Relaxed structures from a DFT study of these cases:
- a 2-atom Co cluster on Al(111)
- a single Co adatom on Al(111)
- a 3-atom Co cluster on Al(111)
- a 4-atom Co cluster on Al(111)
- a 5-atom Co cluster on Al(111)
- a 6-atom Co cluster on Al(111)

They can include metastable forms and reference structures, such as a clean host or a free molecule. Learned potentials proposed many of the starting structures, and made any amorphous part.

A slab (Al64Co4, net moment 3.1 μB), relaxed in r2SCAN+rVV10 with the first 32 atoms held:
68
Lattice="11.284 0 0 5.642 9.7722 0 0 0 25.4" pbc="T T F"
Al 1.41 0.814 2
Al 4.232 0.814 2
Al 7.052 0.814 2
Al 9.874 0.814 2
Al 2.821 3.257 2
Al 5.642 3.257 2
Al 8.463 3.257 2
Al 11.284 3.257 2
Al 4.232 5.7 2
Al 7.052 5.7 2
Al 9.874 5.7 2
Al 12.694 5.7 2
Al 5.642 8.143 2
Al 8.463 8.143 2
Al 11.284 8.143 2
Al 14.105 8.143 2
Al 2.821 1.629 4.303
Al 5.642 1.629 4.303
Al 8.463 1.629 4.303
Al 11.284 1.629 4.303
Al 4.232 4.072 4.303
Al 7.052 4.072 4.303
Al 9.874 4.072 4.303
Al 12.694 4.072 4.303
Al 5.642 6.515 4.303
Al 8.463 6.515 4.303
Al 11.284 6.515 4.303
Al 14.105 6.515 4.303
Al 7.052 8.958 4.303
Al 9.874 8.958 4.303
Al 12.694 8.958 4.303
Al 15.516 8.958 4.303
Al 1.486 2.515 6.375
Al 9.757 2.348 6.535
Al 8.548 9.724 6.467
Al 14.117 9.736 6.542
Al 5.713 0.009 6.572
Al 6.992 2.472 6.583
Al 5.632 4.893 6.595
Al 9.876 7.327 6.6
Al 12.682 7.274 6.584
Al 7.016 7.387 6.576
Al 15.539 7.374 6.581
Al 4.196 2.446 6.713
Al 11.279 4.828 6.718
Al 8.472 4.872 6.662
Al 14.122 4.928 6.653
Al 0.196 0.144 7.063
Co 2.407 1.395 8.228
Al 11.383 2.567 8.504
Co 9.573 0.651 8.555
Al 13.991 8.133 8.835
Al 7.19 0.824 8.877
Al 4.229 5.794 8.904
Al 6.994 5.902 8.873
Al 11.288 8.155 8.874
Al 8.171 8.61 8.9
Al 8.659 3.114 8.99
Al 5.942 3.37 9
Al 9.676 5.97 8.993
Al 4.537 0.869 9.055
Al 5.381 8.206 9.099
Al 12.589 5.273 9.231
Al 3.271 3.347 9.264
Co 0.801 0.456 9.562
Co 12.528 2.827 10.42
Al 10.307 1.558 10.682
Al 10.554 4.185 10.674

A slab (Al64Co4, net moment 5.8 μB), relaxed in RPBE with the first 32 atoms held:
68
Lattice="11.4993 0 0 5.7497 9.9587 0 0 0 25.8846" pbc="T T F"
Al 1.437 0.83 2.038
Al 4.313 0.83 2.038
Al 7.187 0.83 2.038
Al 10.062 0.83 2.038
Al 2.875 3.319 2.038
Al 5.75 3.319 2.038
Al 8.624 3.319 2.038
Al 11.499 3.319 2.038
Al 4.313 5.809 2.038
Al 7.187 5.809 2.038
Al 10.062 5.809 2.038
Al 12.936 5.809 2.038
Al 5.75 8.298 2.038
Al 8.625 8.298 2.038
Al 11.499 8.298 2.038
Al 14.374 8.298 2.038
Al 2.875 1.66 4.385
Al 5.75 1.66 4.385
Al 8.625 1.66 4.385
Al 11.499 1.66 4.385
Al 4.313 4.15 4.385
Al 7.187 4.15 4.385
Al 10.062 4.15 4.385
Al 12.936 4.15 4.385
Al 5.75 6.639 4.385
Al 8.625 6.639 4.385
Al 11.499 6.639 4.385
Al 14.374 6.639 4.385
Al 7.187 9.129 4.385
Al 10.062 9.129 4.385
Al 12.936 9.129 4.385
Al 15.812 9.129 4.385
Al 2.876 0.053 6.641
Al 7.141 7.442 6.641
Al 11.496 0.002 6.731
Al 4.322 2.492 6.709
Al 7.203 2.481 6.683
Al 10.075 2.476 6.727
Al 12.933 2.523 6.693
Al 2.875 4.98 6.681
Al 5.753 4.97 6.71
Al 11.494 4.985 6.72
Al 10.115 7.439 6.662
Al 12.929 7.471 6.72
Al 15.781 7.455 6.693
Al 14.393 9.954 6.727
Al 8.635 4.995 6.757
Al 11.491 9.942 6.757
Al 8.636 8.29 8.735
Al 1.489 0.994 9.022
Al 5.782 3.301 9.038
Al 2.9 3.377 9.047
Al 4.276 5.76 9.048
Al 5.633 8.173 9.022
Al 7.241 0.824 9.051
Al 8.657 3.274 9.051
Al 11.507 3.37 9.064
Al 12.941 5.807 9.067
Al 14.333 8.268 9.064
Al 10.119 0.797 9.236
Al 4.391 0.899 9.152
Al 7.168 5.706 9.155
Al 10.064 5.772 9.194
Al 11.529 8.316 9.197
Co 7.366 7.648 10.638
Co 8.56 9.711 10.636
Co 9.758 7.639 10.747
Co 6.152 9.727 10.735

A slab (Al64Co4, net moment 5.3 μB), relaxed in RPBE with the first 32 atoms held:
68
Lattice="11.4993 0 0 5.7497 9.9587 0 0 0 25.8846" pbc="T T F"
Al 1.437 0.83 2.038
Al 4.313 0.83 2.038
Al 7.187 0.83 2.038
Al 10.062 0.83 2.038
Al 2.875 3.319 2.038
Al 5.75 3.319 2.038
Al 8.624 3.319 2.038
Al 11.499 3.319 2.038
Al 4.313 5.809 2.038
Al 7.187 5.809 2.038
Al 10.062 5.809 2.038
Al 12.936 5.809 2.038
Al 5.75 8.298 2.038
Al 8.625 8.298 2.038
Al 11.499 8.298 2.038
Al 14.374 8.298 2.038
Al 2.875 1.66 4.385
Al 5.75 1.66 4.385
Al 8.625 1.66 4.385
Al 11.499 1.66 4.385
Al 4.313 4.15 4.385
Al 7.187 4.15 4.385
Al 10.062 4.15 4.385
Al 12.936 4.15 4.385
Al 5.75 6.639 4.385
Al 8.625 6.639 4.385
Al 11.499 6.639 4.385
Al 14.374 6.639 4.385
Al 7.187 9.129 4.385
Al 10.062 9.129 4.385
Al 12.936 9.129 4.385
Al 15.812 9.129 4.385
Al 11.478 0.002 6.722
Al 12.912 2.486 6.679
Al 7.17 2.57 6.654
Al 2.891 4.961 6.678
Al 5.759 4.96 6.722
Al 8.627 5.026 6.693
Al 11.507 5.003 6.679
Al 4.352 7.443 6.693
Al 7.187 7.469 6.683
Al 10.074 7.487 6.722
Al 8.582 9.938 6.693
Al 11.438 9.905 6.653
Al 14.452 9.932 6.653
Al 4.322 2.485 6.751
Al 10.052 2.484 6.752
Al 12.936 7.481 6.752
Al 7.189 0.828 8.677
Al 4.012 0.825 9.028
Al 2.827 3.304 9.033
Al 11.509 3.37 9.033
Al 8.769 3.582 9.029
Al 12.975 5.777 9.034
Al 14.529 8.043 9.027
Al 1.22 0.844 9.066
Al 4.41 5.614 9.066
Al 7.195 5.842 9.052
Al 10.182 5.991 9.066
Al 5.773 8.277 9.052
Al 8.592 8.29 9.052
Al 9.866 0.904 9.544
Al 5.786 3.11 9.544
Al 11.662 8.432 9.546
Co 5.768 0.753 10.584
Co 7.833 2.095 10.587
Co 13.713 9.596 10.589
Co 7.183 0.83 12.361

A slab (Al64Co5, net moment 8.1 μB), relaxed in r2SCAN+rVV10 with the first 32 atoms held:
69
Lattice="11.284 0 0 5.642 9.7722 0 0 0 25.4" pbc="T T F"
Al 1.41 0.814 2
Al 4.232 0.814 2
Al 7.052 0.814 2
Al 9.874 0.814 2
Al 2.821 3.257 2
Al 5.642 3.257 2
Al 8.463 3.257 2
Al 11.284 3.257 2
Al 4.232 5.7 2
Al 7.052 5.7 2
Al 9.874 5.7 2
Al 12.694 5.7 2
Al 5.642 8.143 2
Al 8.463 8.143 2
Al 11.284 8.143 2
Al 14.105 8.143 2
Al 2.821 1.629 4.303
Al 5.642 1.629 4.303
Al 8.463 1.629 4.303
Al 11.284 1.629 4.303
Al 4.232 4.072 4.303
Al 7.052 4.072 4.303
Al 9.874 4.072 4.303
Al 12.694 4.072 4.303
Al 5.642 6.515 4.303
Al 8.463 6.515 4.303
Al 11.284 6.515 4.303
Al 14.105 6.515 4.303
Al 7.052 8.958 4.303
Al 9.874 8.958 4.303
Al 12.694 8.958 4.303
Al 15.516 8.958 4.303
Al 7.018 2.419 6.55
Al 8.468 4.928 6.55
Al 5.629 0 6.623
Al 8.474 0.001 6.596
Al 1.422 2.433 6.603
Al 4.212 2.419 6.618
Al 9.931 2.412 6.562
Al 5.62 4.9 6.553
Al 11.29 4.878 6.597
Al 14.091 4.888 6.552
Al 9.867 7.34 6.624
Al 12.692 7.331 6.556
Al 15.508 7.342 6.552
Al 7.065 7.359 6.617
Al 5.658 9.77 6.602
Al 8.486 9.76 6.678
Al 8.503 3.235 8.644
Al 4.162 5.742 8.835
Al 7.079 0.729 8.924
Al 1.443 0.797 8.947
Al 2.796 3.275 8.894
Al 5.539 3.349 8.868
Al 6.923 5.746 8.868
Al 9.964 5.722 8.926
Al 12.714 5.711 8.87
Al 11.312 8.129 8.898
Al 14.107 8.125 8.871
Al 5.615 8.159 8.892
Al 9.923 0.777 9.003
Al 11.345 3.237 9.004
Al 4.257 0.815 9.123
Al 8.477 8.121 9.12
Co 7.272 3.946 10.507
Co 8.404 1.886 10.606
Co 9.622 3.993 10.606
Co 5.994 1.933 10.673
Co 8.377 6.057 10.674

A slab (Al64Co5, net moment 8.6 μB), relaxed in r2SCAN+rVV10 with the first 32 atoms held:
69
Lattice="11.284 0 0 5.642 9.7722 0 0 0 25.4" pbc="T T F"
Al 1.41 0.814 2
Al 4.232 0.814 2
Al 7.052 0.814 2
Al 9.874 0.814 2
Al 2.821 3.257 2
Al 5.642 3.257 2
Al 8.463 3.257 2
Al 11.284 3.257 2
Al 4.232 5.7 2
Al 7.052 5.7 2
Al 9.874 5.7 2
Al 12.694 5.7 2
Al 5.642 8.143 2
Al 8.463 8.143 2
Al 11.284 8.143 2
Al 14.105 8.143 2
Al 2.821 1.629 4.303
Al 5.642 1.629 4.303
Al 8.463 1.629 4.303
Al 11.284 1.629 4.303
Al 4.232 4.072 4.303
Al 7.052 4.072 4.303
Al 9.874 4.072 4.303
Al 12.694 4.072 4.303
Al 5.642 6.515 4.303
Al 8.463 6.515 4.303
Al 11.284 6.515 4.303
Al 14.105 6.515 4.303
Al 7.052 8.958 4.303
Al 9.874 8.958 4.303
Al 12.694 8.958 4.303
Al 15.516 8.958 4.303
Al 5.615 4.871 6.517
Al 8.505 4.868 6.536
Al 7.058 7.375 6.536
Al 5.659 0.007 6.623
Al 11.283 0.018 6.591
Al 4.209 2.42 6.572
Al 7.064 2.433 6.614
Al 9.888 2.434 6.591
Al 12.69 2.441 6.57
Al 11.277 4.894 6.616
Al 14.073 4.878 6.572
Al 12.709 7.34 6.623
Al 15.512 7.344 6.614
Al 8.466 9.763 6.616
Al 8.462 0 6.67
Al 9.874 7.33 6.658
Al 7.085 5.72 8.617
Al 5.521 3.207 8.831
Al 4.127 5.621 8.831
Al 1.425 0.849 8.916
Al 4.221 0.801 8.924
Al 9.924 0.844 8.935
Al 2.763 3.224 8.874
Al 8.575 3.251 8.885
Al 11.321 3.254 8.917
Al 12.678 5.698 8.924
Al 5.692 8.244 8.885
Al 11.338 8.175 8.94
Al 9.949 5.734 9.023
Al 8.53 8.193 9.023
Al 7.078 0.844 9.078
Al 14.143 8.151 9.078
Co 5.817 4.987 10.476
Co 8.192 4.957 10.572
Co 6.978 7.06 10.572
Co 6.998 2.917 10.658
Co 4.614 7.045 10.658

A slab (Al64Co5, net moment 8.9 μB), relaxed in r2SCAN+rVV10 with the first 32 atoms held:
69
Lattice="11.284 0 0 5.642 9.7722 0 0 0 25.4" pbc="T T F"
Al 1.41 0.814 2
Al 4.232 0.814 2
Al 7.052 0.814 2
Al 9.874 0.814 2
Al 2.821 3.257 2
Al 5.642 3.257 2
Al 8.463 3.257 2
Al 11.284 3.257 2
Al 4.232 5.7 2
Al 7.052 5.7 2
Al 9.874 5.7 2
Al 12.694 5.7 2
Al 5.642 8.143 2
Al 8.463 8.143 2
Al 11.284 8.143 2
Al 14.105 8.143 2
Al 2.821 1.629 4.303
Al 5.642 1.629 4.303
Al 8.463 1.629 4.303
Al 11.284 1.629 4.303
Al 4.232 4.072 4.303
Al 7.052 4.072 4.303
Al 9.874 4.072 4.303
Al 12.694 4.072 4.303
Al 5.642 6.515 4.303
Al 8.463 6.515 4.303
Al 11.284 6.515 4.303
Al 14.105 6.515 4.303
Al 7.052 8.958 4.303
Al 9.874 8.958 4.303
Al 12.694 8.958 4.303
Al 15.516 8.958 4.303
Al 8.419 4.861 6.523
Al 11.328 4.861 6.523
Al 8.468 0.022 6.623
Al 11.279 0.021 6.624
Al 1.447 2.421 6.584
Al 4.231 2.431 6.588
Al 7.016 2.421 6.584
Al 9.873 2.429 6.614
Al 2.836 4.888 6.59
Al 5.627 4.888 6.59
Al 7.066 7.35 6.635
Al 9.873 7.383 6.58
Al 12.681 7.35 6.635
Al 15.515 7.357 6.58
Al 8.47 9.76 6.623
Al 11.276 9.76 6.623
Al 9.876 5.687 8.601
Al 8.319 3.173 8.844
Al 11.425 3.169 8.842
Al 1.462 0.777 8.934
Al 4.231 0.809 8.935
Al 7.001 0.78 8.934
Al 2.871 3.25 8.923
Al 5.588 3.249 8.922
Al 4.231 5.731 8.895
Al 6.923 5.753 8.905
Al 12.823 5.756 8.906
Al 5.62 8.201 8.915
Al 14.129 8.202 8.915
Al 9.873 0.866 9.113
Al 8.449 8.137 9.08
Al 11.301 8.142 9.076
Co 8.566 4.933 10.415
Co 11.185 4.926 10.416
Co 9.872 2.979 10.688
Co 9.882 6.869 10.711
Co 9.875 4.93 12.271

A slab (Al64Co5, net moment 8.8 μB), relaxed in r2SCAN+rVV10 with the first 32 atoms held:
69
Lattice="11.284 0 0 5.642 9.7722 0 0 0 25.4" pbc="T T F"
Al 1.41 0.814 2
Al 4.232 0.814 2
Al 7.052 0.814 2
Al 9.874 0.814 2
Al 2.821 3.257 2
Al 5.642 3.257 2
Al 8.463 3.257 2
Al 11.284 3.257 2
Al 4.232 5.7 2
Al 7.052 5.7 2
Al 9.874 5.7 2
Al 12.694 5.7 2
Al 5.642 8.143 2
Al 8.463 8.143 2
Al 11.284 8.143 2
Al 14.105 8.143 2
Al 2.821 1.629 4.303
Al 5.642 1.629 4.303
Al 8.463 1.629 4.303
Al 11.284 1.629 4.303
Al 4.232 4.072 4.303
Al 7.052 4.072 4.303
Al 9.874 4.072 4.303
Al 12.694 4.072 4.303
Al 5.642 6.515 4.303
Al 8.463 6.515 4.303
Al 11.284 6.515 4.303
Al 14.105 6.515 4.303
Al 7.052 8.958 4.303
Al 9.874 8.958 4.303
Al 12.694 8.958 4.303
Al 15.516 8.958 4.303
Al 12.694 7.379 6.54
Al 0.009 0.015 6.571
Al 2.811 0.015 6.572
Al 5.646 0.025 6.629
Al 8.458 0.024 6.628
Al 4.223 2.443 6.612
Al 7.052 2.417 6.63
Al 9.881 2.442 6.61
Al 2.862 4.85 6.571
Al 11.241 4.849 6.57
Al 5.656 4.868 6.585
Al 8.448 4.868 6.585
Al 4.259 7.334 6.575
Al 7.053 7.332 6.565
Al 9.845 7.334 6.576
Al 12.694 2.462 6.661
Al 12.691 5.726 8.642
Al 1.411 0.824 8.916
Al 4.185 0.836 8.915
Al 9.92 0.833 8.913
Al 5.66 3.194 8.923
Al 8.444 3.192 8.922
Al 4.337 5.65 8.905
Al 9.768 5.647 8.907
Al 7.052 5.675 8.88
Al 5.694 8.148 8.882
Al 8.414 8.146 8.883
Al 11.138 8.201 8.88
Al 14.252 8.198 8.882
Al 2.833 3.271 9.093
Al 11.27 3.266 9.088
Al 7.053 0.738 9.158
Co 11.378 6.443 10.487
Co 14.005 6.436 10.486
Co 12.686 4.511 10.741
Co 12.695 8.375 10.723
Co 12.692 6.423 12.347

A slab (Al64Co5, net moment 6.5 μB), relaxed in r2SCAN+rVV10 with the first 32 atoms held:
69
Lattice="11.284 0 0 5.642 9.7722 0 0 0 25.4" pbc="T T F"
Al 1.41 0.814 2
Al 4.232 0.814 2
Al 7.052 0.814 2
Al 9.874 0.814 2
Al 2.821 3.257 2
Al 5.642 3.257 2
Al 8.463 3.257 2
Al 11.284 3.257 2
Al 4.232 5.7 2
Al 7.052 5.7 2
Al 9.874 5.7 2
Al 12.694 5.7 2
Al 5.642 8.143 2
Al 8.463 8.143 2
Al 11.284 8.143 2
Al 14.105 8.143 2
Al 2.821 1.629 4.303
Al 5.642 1.629 4.303
Al 8.463 1.629 4.303
Al 11.284 1.629 4.303
Al 4.232 4.072 4.303
Al 7.052 4.072 4.303
Al 9.874 4.072 4.303
Al 12.694 4.072 4.303
Al 5.642 6.515 4.303
Al 8.463 6.515 4.303
Al 11.284 6.515 4.303
Al 14.105 6.515 4.303
Al 7.052 8.958 4.303
Al 9.874 8.958 4.303
Al 12.694 8.958 4.303
Al 15.516 8.958 4.303
Al 8.515 4.83 6.38
Al 5.505 4.885 6.44
Al 5.657 0 6.614
Al 8.45 0.027 6.576
Al 4.199 2.39 6.585
Al 9.905 2.41 6.631
Al 12.672 2.486 6.587
Al 2.819 4.869 6.554
Al 4.254 7.351 6.597
Al 9.9 7.371 6.608
Al 5.684 9.732 6.596
Al 8.438 9.741 6.599
Al 7.018 2.52 6.739
Al 11.278 4.9 6.714
Al 12.704 7.319 6.651
Al 7.069 7.093 7.072
Co 7.015 4.684 8.132
Al 9.253 5.698 8.691
Al 9.9 0.846 8.874
Al 4.269 0.863 8.886
Al 1.386 1.094 8.902
Al 2.96 3.309 8.883
Al 13.227 5.768 8.931
Al 14.226 8.204 8.881
Al 7.024 0.623 8.961
Al 4.875 5.76 8.985
Al 8.419 2.967 9.147
Al 11.211 8.028 9.143
Al 5.651 8.425 9.113
Al 8.453 8.499 9.096
Al 11.242 3.463 9.182
Al 5.672 3.052 9.287
Co 7.1 6.678 9.563
Co 7.244 4.666 10.503
Co 9.502 4.447 10.688
Co 9.212 6.792 10.738
Al 11.409 5.808 10.753

A slab (Al64Co5, net moment 6.8 μB), relaxed in RPBE with the first 32 atoms held:
69
Lattice="11.4993 0 0 5.7497 9.9587 0 0 0 25.8846" pbc="T T F"
Al 1.437 0.83 2.038
Al 4.313 0.83 2.038
Al 7.187 0.83 2.038
Al 10.062 0.83 2.038
Al 2.875 3.319 2.038
Al 5.75 3.319 2.038
Al 8.624 3.319 2.038
Al 11.499 3.319 2.038
Al 4.313 5.809 2.038
Al 7.187 5.809 2.038
Al 10.062 5.809 2.038
Al 12.936 5.809 2.038
Al 5.75 8.298 2.038
Al 8.625 8.298 2.038
Al 11.499 8.298 2.038
Al 14.374 8.298 2.038
Al 2.875 1.66 4.385
Al 5.75 1.66 4.385
Al 8.625 1.66 4.385
Al 11.499 1.66 4.385
Al 4.313 4.15 4.385
Al 7.187 4.15 4.385
Al 10.062 4.15 4.385
Al 12.936 4.15 4.385
Al 5.75 6.639 4.385
Al 8.625 6.639 4.385
Al 11.499 6.639 4.385
Al 14.374 6.639 4.385
Al 7.187 9.129 4.385
Al 10.062 9.129 4.385
Al 12.936 9.129 4.385
Al 15.812 9.129 4.385
Al 5.717 4.961 6.639
Al 8.67 4.954 6.646
Al 7.188 7.522 6.646
Al 5.771 0.006 6.725
Al 11.497 0.018 6.699
Al 4.294 2.464 6.681
Al 7.198 2.476 6.734
Al 10.076 2.479 6.699
Al 12.934 2.488 6.677
Al 11.491 4.99 6.718
Al 14.343 4.977 6.68
Al 12.952 7.485 6.725
Al 15.805 7.485 6.734
Al 8.629 9.947 6.718
Al 10.054 7.465 6.775
Al 14.372 9.957 6.793
Al 7.232 5.835 8.755
Al 4.304 0.804 9.05
Al 2.809 3.282 9.019
Al 5.6 3.266 9.011
Al 8.767 3.31 9.048
Al 4.191 5.707 9.011
Al 12.91 5.815 9.05
Al 5.812 8.428 9.048
Al 1.464 0.872 9.054
Al 10.12 0.863 9.081
Al 11.549 3.322 9.054
Al 11.567 8.338 9.072
Al 10.136 5.851 9.208
Al 8.698 8.343 9.208
Al 7.222 0.875 9.266
Al 14.43 8.307 9.266
Co 5.953 5.097 10.613
Co 8.342 5.03 10.713
Co 7.09 7.199 10.713
Co 7.154 2.963 10.753
Co 4.705 7.204 10.753

A slab (Al64Co5, net moment 7.4 μB), relaxed in RPBE with the first 32 atoms held:
69
Lattice="11.4993 0 0 5.7497 9.9587 0 0 0 25.8846" pbc="T T F"
Al 1.437 0.83 2.038
Al 4.313 0.83 2.038
Al 7.187 0.83 2.038
Al 10.062 0.83 2.038
Al 2.875 3.319 2.038
Al 5.75 3.319 2.038
Al 8.624 3.319 2.038
Al 11.499 3.319 2.038
Al 4.313 5.809 2.038
Al 7.187 5.809 2.038
Al 10.062 5.809 2.038
Al 12.936 5.809 2.038
Al 5.75 8.298 2.038
Al 8.625 8.298 2.038
Al 11.499 8.298 2.038
Al 14.374 8.298 2.038
Al 2.875 1.66 4.385
Al 5.75 1.66 4.385
Al 8.625 1.66 4.385
Al 11.499 1.66 4.385
Al 4.313 4.15 4.385
Al 7.187 4.15 4.385
Al 10.062 4.15 4.385
Al 12.936 4.15 4.385
Al 5.75 6.639 4.385
Al 8.625 6.639 4.385
Al 11.499 6.639 4.385
Al 14.374 6.639 4.385
Al 7.187 9.129 4.385
Al 10.062 9.129 4.385
Al 12.936 9.129 4.385
Al 15.812 9.129 4.385
Al 8.578 4.946 6.635
Al 11.546 4.946 6.636
Al 8.631 0.017 6.731
Al 11.493 0.017 6.732
Al 1.471 2.462 6.691
Al 4.312 2.478 6.683
Al 7.154 2.462 6.691
Al 10.062 2.464 6.727
Al 2.887 4.983 6.695
Al 5.737 4.983 6.695
Al 15.811 7.495 6.678
Al 10.062 7.552 6.662
Al 8.629 9.951 6.729
Al 11.494 9.951 6.729
Al 7.209 7.487 6.753
Al 12.915 7.486 6.753
Al 10.062 5.867 8.705
Al 8.473 3.219 8.999
Al 11.651 3.217 9
Al 2.933 3.302 9.049
Al 5.692 3.302 9.049
Al 4.312 5.842 9.016
Al 1.492 0.789 9.073
Al 4.312 0.828 9.075
Al 7.133 0.79 9.073
Al 7.035 5.856 9.086
Al 13.087 5.856 9.086
Al 5.722 8.36 9.054
Al 14.4 8.359 9.054
Al 10.062 0.883 9.306
Al 8.593 8.306 9.263
Al 11.529 8.306 9.261
Co 8.773 5.053 10.52
Co 11.35 5.051 10.52
Co 10.061 3.01 10.791
Co 10.063 7.07 10.816
Co 10.061 5.052 12.357

A slab (Al64Co6, net moment 10.2 μB), relaxed in r2SCAN+rVV10 with the first 32 atoms held:
70
Lattice="11.284 0 0 5.642 9.7722 0 0 0 25.4" pbc="T T F"
Al 1.41 0.814 2
Al 4.232 0.814 2
Al 7.052 0.814 2
Al 9.874 0.814 2
Al 2.821 3.257 2
Al 5.642 3.257 2
Al 8.463 3.257 2
Al 11.284 3.257 2
Al 4.232 5.7 2
Al 7.052 5.7 2
Al 9.874 5.7 2
Al 12.694 5.7 2
Al 5.642 8.143 2
Al 8.463 8.143 2
Al 11.284 8.143 2
Al 14.105 8.143 2
Al 2.821 1.629 4.303
Al 5.642 1.629 4.303
Al 8.463 1.629 4.303
Al 11.284 1.629 4.303
Al 4.232 4.072 4.303
Al 7.052 4.072 4.303
Al 9.874 4.072 4.303
Al 12.694 4.072 4.303
Al 5.642 6.515 4.303
Al 8.463 6.515 4.303
Al 11.284 6.515 4.303
Al 14.105 6.515 4.303
Al 7.052 8.958 4.303
Al 9.874 8.958 4.303
Al 12.694 8.958 4.303
Al 15.516 8.958 4.303
Al 2.767 0.001 6.534
Al 5.701 0.012 6.498
Al 11.255 0.005 6.569
Al 4.225 2.503 6.601
Al 7.05 2.467 6.616
Al 9.866 2.457 6.557
Al 12.698 2.46 6.612
Al 2.836 4.862 6.646
Al 8.453 4.908 6.621
Al 11.301 4.882 6.594
Al 4.228 7.324 6.616
Al 7.035 7.323 6.648
Al 9.841 7.318 6.565
Al 12.765 7.291 6.58
Al 14.114 9.766 6.626
Al 5.662 4.898 6.662
Al 4.305 0.773 8.611
Al 11.35 8.12 8.659
Al 9.82 0.843 8.9
Al 1.217 0.875 8.88
Al 8.485 3.301 8.893
Al 11.26 3.263 8.888
Al 9.923 5.665 8.912
Al 5.544 8.158 8.904
Al 7.119 0.896 8.955
Al 12.763 5.589 9.007
Al 4.251 5.671 8.956
Al 8.286 8.357 8.965
Al 5.694 3.292 9.052
Al 7.096 5.775 9.132
Al 14.095 8.113 9.101
Al 2.855 3.133 9.18
Co 2.978 0.92 10.535
Co 10.051 8.861 10.514
Co 5.35 1.313 10.647
Co 11.281 6.803 10.614
Co 8.885 6.853 10.721
Co 12.363 9.012 10.678

A slab (Al64Co6, net moment 9.8 μB), relaxed in r2SCAN+rVV10 with the first 32 atoms held:
70
Lattice="11.284 0 0 5.642 9.7722 0 0 0 25.4" pbc="T T F"
Al 1.41 0.814 2
Al 4.232 0.814 2
Al 7.052 0.814 2
Al 9.874 0.814 2
Al 2.821 3.257 2
Al 5.642 3.257 2
Al 8.463 3.257 2
Al 11.284 3.257 2
Al 4.232 5.7 2
Al 7.052 5.7 2
Al 9.874 5.7 2
Al 12.694 5.7 2
Al 5.642 8.143 2
Al 8.463 8.143 2
Al 11.284 8.143 2
Al 14.105 8.143 2
Al 2.821 1.629 4.303
Al 5.642 1.629 4.303
Al 8.463 1.629 4.303
Al 11.284 1.629 4.303
Al 4.232 4.072 4.303
Al 7.052 4.072 4.303
Al 9.874 4.072 4.303
Al 12.694 4.072 4.303
Al 5.642 6.515 4.303
Al 8.463 6.515 4.303
Al 11.284 6.515 4.303
Al 14.105 6.515 4.303
Al 7.052 8.958 4.303
Al 9.874 8.958 4.303
Al 12.694 8.958 4.303
Al 15.516 8.958 4.303
Al 5.637 0.003 6.543
Al 8.463 0.003 6.548
Al 8.508 4.861 6.55
Al 12.692 7.328 6.548
Al 2.802 0.029 6.621
Al 11.293 0.026 6.626
Al 4.197 2.445 6.621
Al 7.049 2.427 6.562
Al 9.901 2.443 6.618
Al 5.596 4.864 6.558
Al 11.298 4.862 6.618
Al 14.087 4.866 6.626
Al 9.885 7.34 6.563
Al 15.5 7.337 6.574
Al 7.05 7.381 6.558
Al 12.691 2.445 6.75
Al 7.068 5.694 8.648
Al 7.043 0.765 8.842
Al 11.322 8.176 8.843
Al 14.052 8.174 8.848
Al 4.246 0.806 8.891
Al 9.846 0.809 8.898
Al 5.664 3.146 8.894
Al 8.431 3.145 8.886
Al 12.686 5.727 8.899
Al 4.143 5.786 8.915
Al 9.956 5.784 8.889
Al 5.521 8.177 8.913
Al 8.573 8.181 8.896
Al 1.404 0.799 9.148
Al 2.83 3.27 9.148
Al 11.264 3.269 9.138
Co 7.061 4.312 10.598
Co 5.909 6.36 10.602
Co 8.259 6.387 10.602
Co 4.664 4.318 10.676
Co 9.414 4.335 10.706
Co 7.053 8.459 10.674

A slab (Al64Co6, net moment 11 μB), relaxed in r2SCAN+rVV10 with the first 32 atoms held:
70
Lattice="11.284 0 0 5.642 9.7722 0 0 0 25.4" pbc="T T F"
Al 1.41 0.814 2
Al 4.232 0.814 2
Al 7.052 0.814 2
Al 9.874 0.814 2
Al 2.821 3.257 2
Al 5.642 3.257 2
Al 8.463 3.257 2
Al 11.284 3.257 2
Al 4.232 5.7 2
Al 7.052 5.7 2
Al 9.874 5.7 2
Al 12.694 5.7 2
Al 5.642 8.143 2
Al 8.463 8.143 2
Al 11.284 8.143 2
Al 14.105 8.143 2
Al 2.821 1.629 4.303
Al 5.642 1.629 4.303
Al 8.463 1.629 4.303
Al 11.284 1.629 4.303
Al 4.232 4.072 4.303
Al 7.052 4.072 4.303
Al 9.874 4.072 4.303
Al 12.694 4.072 4.303
Al 5.642 6.515 4.303
Al 8.463 6.515 4.303
Al 11.284 6.515 4.303
Al 14.105 6.515 4.303
Al 7.052 8.958 4.303
Al 9.874 8.958 4.303
Al 12.694 8.958 4.303
Al 15.516 8.958 4.303
Al 7.052 2.408 6.549
Al 2.815 0.015 6.606
Al 11.29 0.015 6.605
Al 4.199 2.441 6.618
Al 9.906 2.44 6.617
Al 2.816 4.878 6.631
Al 5.6 4.867 6.557
Al 8.505 4.867 6.557
Al 11.29 4.879 6.632
Al 9.87 7.343 6.603
Al 12.694 7.322 6.564
Al 15.519 7.342 6.602
Al 7.053 7.397 6.578
Al 11.277 9.757 6.559
Al 14.112 9.757 6.559
Al 12.695 2.477 6.687
Al 7.053 5.723 8.655
Al 7.052 0.725 8.847
Al 4.223 0.788 8.904
Al 9.882 0.788 8.903
Al 5.652 3.101 8.856
Al 8.455 3.1 8.855
Al 12.695 5.735 8.916
Al 4.172 5.78 8.93
Al 9.932 5.779 8.931
Al 11.294 8.156 8.892
Al 14.094 8.157 8.891
Al 1.411 0.87 8.956
Al 5.643 8.215 9.002
Al 8.46 8.213 9.007
Al 11.263 3.299 9.148
Al 2.846 3.3 9.15
Co 7.056 4.214 10.496
Co 5.856 6.386 10.644
Co 8.249 6.38 10.649
Co 4.748 4.279 10.731
Co 9.365 4.271 10.729
Co 7.04 5.38 12.393
